Relaxed structures: In0.4375Ga0.5625As/Al0.0625Ga0.9375As on GaAs(001)

Each layer is strained to the substrate's lattice, and an alloy is one quasirandom cell.

A superlattice of the two layers (Al2As48Ga36In10), relaxed in r2SCAN:
96
Lattice="7.9917 0 0 0 7.9917 0 0 0 35.0316" pbc="T T T"
Ga 4.013 4.01 0.798
In 7.967 4.01 0.82
Ga 4.013 7.975 0.836
In 7.968 7.975 0.823
As 2.103 4.077 2.282
As 2.085 7.909 2.316
As 5.902 0.005 2.395
As 5.88 3.992 2.362
In 2.042 2.013 3.836
Ga 5.932 2.014 3.806
Ga 2.052 5.977 3.786
Ga 5.944 5.979 3.787
As 7.991 5.916 5.137
As 7.872 2.09 5.264
As 4.001 5.992 5.273
As 4.104 1.992 5.4
Ga 4.023 4.031 6.736
Ga 7.944 4.043 6.714
Ga 4.038 7.949 6.746
In 7.955 7.959 6.747
As 1.997 4.001 8.081
As 2.11 0.003 8.187
As 5.973 4.101 8.203
As 5.884 7.892 8.309
In 2.08 2.033 9.781
In 5.935 2.028 9.787
In 2.064 5.967 9.778
Ga 5.932 5.969 9.775
As 7.888 5.987 11.178
As 0.013 2.001 11.305
As 4.107 5.968 11.411
As 4.008 2.016 11.542
Ga 4.041 4.033 12.92
In 7.952 4.038 12.869
Ga 4.042 7.949 12.882
In 7.953 7.946 12.856
As 2.082 4.113 14.345
As 2.089 7.871 14.327
As 5.915 3.998 14.479
As 5.91 7.988 14.462
In 2.021 1.993 15.821
Ga 5.95 1.995 15.885
Ga 2.039 5.995 15.869
Ga 5.964 5.996 15.886
As 7.906 1.992 17.339
As 0.008 5.999 17.267
As 3.997 5.995 17.34
As 4.063 1.995 17.408
Ga 7.979 4.012 18.72
Al 7.978 7.976 18.728
Ga 4.007 4.01 18.773
Ga 4.008 7.976 18.779
As 1.985 3.997 20.152
As 6.005 4.014 20.179
As 1.984 7.989 20.153
As 6.007 7.972 20.182
Ga 1.993 1.998 21.573
Ga 5.999 1.998 21.577
Ga 1.992 5.993 21.578
Ga 5.997 5.993 21.609
As 0.001 1.997 22.997
As 3.995 1.999 22.99
As 0.006 5.993 23.009
As 3.987 5.992 23.003
Ga 0.002 0.002 24.416
Ga 3.993 0.002 24.416
Ga 0.002 3.993 24.415
Ga 3.994 3.993 24.415
As 1.994 0.001 25.832
As 5.997 0 25.829
As 1.996 3.994 25.83
As 5.996 3.995 25.827
Ga 1.992 2 27.245
Ga 6.001 2 27.245
Ga 1.992 5.991 27.245
Ga 6 5.991 27.246
As 3.994 1.998 28.642
As 3.995 5.993 28.647
As 0.003 1.997 28.677
As 0.001 5.994 28.681
Al 0.004 0.003 30.1
Ga 3.994 0.003 30.054
Ga 0.003 3.993 30.104
Ga 3.994 3.993 30.053
As 2.024 0.003 31.496
As 5.97 0.009 31.482
As 2.028 3.993 31.502
As 5.965 3.987 31.489
Ga 2.043 1.995 32.926
Ga 5.95 1.994 32.919
Ga 2.044 5.997 32.916
Ga 5.951 5.997 32.882
As 7.99 1.996 34.242
As 7.977 5.994 34.209
As 3.999 1.989 34.425
As 4.019 6.002 34.392
